Relaxed structures: Fm-3m Al(110) on P-3m1 Ac2O3(01-11)

5 cells of Al(110) on 2 of Ac2O3(01-11), with [001] along [2-1-10]; the film is strained by +2.7% and +2.3% in the plane and −1.6% along its normal. The learned potential PET-MAD placed the film on the substrate, for up to three pairs of terminations. DFT then relaxed up to 6 Å on each side of the interface, with the rest of the substrate held and the rest of the film rigid, and the same atoms of each slab alone.

The interface (Ac24Al45O36), relaxed in r2SCAN+rVV10:
105
Lattice="4.0848 0 0 0 14.3913 0 0 0 43.2" pbc="T T F"
O 4.081 4.581 6.684
O 2.039 11.777 6.684
Ac 2.042 3.412 7.165
Ac 0 10.608 7.165
O 4.065 1.351 7.669
O 2.023 8.547 7.669
Ac 4.08 6.706 7.756
Ac 2.038 13.902 7.756
O 2.039 5.561 8.437
O 4.082 12.757 8.437
O 2.04 2.886 9.518
O 4.082 10.082 9.518
Ac 4.08 1.675 10.165
Ac 2.038 8.871 10.165
O 4.077 6.937 10.427
O 2.034 14.133 10.427
Ac 2.041 5.022 10.777
Ac 4.083 12.218 10.777
O 0 3.861 11.401
O 2.042 11.056 11.401
O 0 1.118 12.56
O 2.042 8.313 12.56
Ac 0 7.13 13.246
Ac 2.042 14.325 13.246
O 2.042 5.217 13.521
O 0 12.413 13.521
Ac 0 3.305 13.795
Ac 2.042 10.501 13.795
O 2.042 2.121 14.481
O 0 9.317 14.481
O 0 6.574 15.641
O 2.042 13.77 15.641
Ac 2.042 5.39 16.327
Ac 0 12.586 16.327
O 0 3.478 16.601
O 2.042 10.674 16.601
Ac 2.042 1.566 16.876
Ac 0 8.762 16.876
O 0 0.382 17.562
O 2.042 7.578 17.562
O 2.02 4.732 18.705
O 0.011 11.988 18.718
Ac 4.05 3.591 19.494
Ac 2.068 10.829 19.455
O 0.149 8.921 19.771
O 1.883 1.727 19.907
Ac 2.051 6.956 19.913
Ac 4.06 14.177 20.003
O 0.022 5.759 20.657
O 1.999 12.953 20.746
O 2.358 10.353 21.865
O 3.788 3.183 21.973
O 2.23 7.38 22.365
O 3.85 0.17 22.491
Ac 0.264 9.037 22.453
Ac 1.783 1.916 22.632
Ac 3.641 5.425 23.042
Ac 2.531 12.458 23.112
O 0.443 11.057 23.912
O 1.626 4.362 23.953
Al 0.75 10.666 25.639
Al 1.325 4.523 25.714
Al 1.003 7.661 25.79
Al 0.919 13.516 26.021
Al 1.039 1.799 26.054
Al 3.146 6.158 27.019
Al 2.957 9.14 27.03
Al 2.901 11.957 27.122
Al 3.195 3.327 27.205
Al 3.035 0.45 27.331
Al 0.996 7.661 28.545
Al 1.059 4.813 28.608
Al 0.952 10.508 28.58
Al 1.041 1.929 28.743
Al 0.973 13.366 28.718
Al 3.066 3.381 30.043
Al 3.05 6.256 29.986
Al 3.028 9.064 29.981
Al 3.03 11.933 30.022
Al 3.05 0.451 30.067
Al 1.001 1.902 31.448
Al 1.001 4.781 31.448
Al 1.001 7.659 31.448
Al 1.001 10.537 31.448
Al 1.001 13.415 31.448
Al 3.041 0.461 32.86
Al 3.041 3.339 32.86
Al 3.041 6.217 32.86
Al 3.041 9.095 32.86
Al 3.041 11.974 32.86
Al 1 1.899 34.195
Al 1 4.778 34.195
Al 1 7.656 34.195
Al 1 10.534 34.195
Al 1 13.412 34.195
Al 3.042 0.453 35.668
Al 3.042 3.332 35.668
Al 3.042 6.21 35.668
Al 3.042 9.088 35.668
Al 3.042 11.966 35.668
Al 1 1.89 36.921
Al 1 4.769 36.921
Al 1 7.647 36.921
Al 1 10.525 36.921
Al 1 13.403 36.921

The strained slab of Fm-3m Al(110) alone (Al45), relaxed in r2SCAN+rVV10:
45
Lattice="4.0848 0 0 0 14.3913 0 0 0 24" pbc="T T F"
Al 0.958 1.958 6.381
Al 0.958 4.837 6.381
Al 0.958 7.715 6.381
Al 0.958 10.593 6.381
Al 0.958 13.471 6.381
Al 3 0.519 7.682
Al 3 3.398 7.682
Al 3 6.276 7.682
Al 3 9.154 7.682
Al 3 12.033 7.682
Al 0.958 1.959 9.167
Al 0.958 4.838 9.167
Al 0.958 7.716 9.167
Al 0.958 10.594 9.167
Al 0.958 13.472 9.167
Al 3 0.521 10.548
Al 3 3.4 10.548
Al 3 6.278 10.548
Al 3 9.156 10.548
Al 3 12.034 10.548
Al 0.958 1.963 11.992
Al 0.958 4.841 11.992
Al 0.958 7.719 11.992
Al 0.958 10.597 11.992
Al 0.958 13.476 11.992
Al 2.998 0.521 13.405
Al 2.998 3.399 13.405
Al 2.998 6.278 13.405
Al 2.998 9.156 13.405
Al 2.998 12.034 13.405
Al 0.956 1.96 14.739
Al 0.956 4.838 14.739
Al 0.956 7.716 14.739
Al 0.956 10.595 14.739
Al 0.956 13.473 14.739
Al 2.999 0.514 16.213
Al 2.999 3.392 16.213
Al 2.999 6.27 16.213
Al 2.999 9.149 16.213
Al 2.999 12.027 16.213
Al 0.957 1.951 17.465
Al 0.957 4.829 17.465
Al 0.957 7.707 17.465
Al 0.957 10.586 17.465
Al 0.957 13.464 17.465
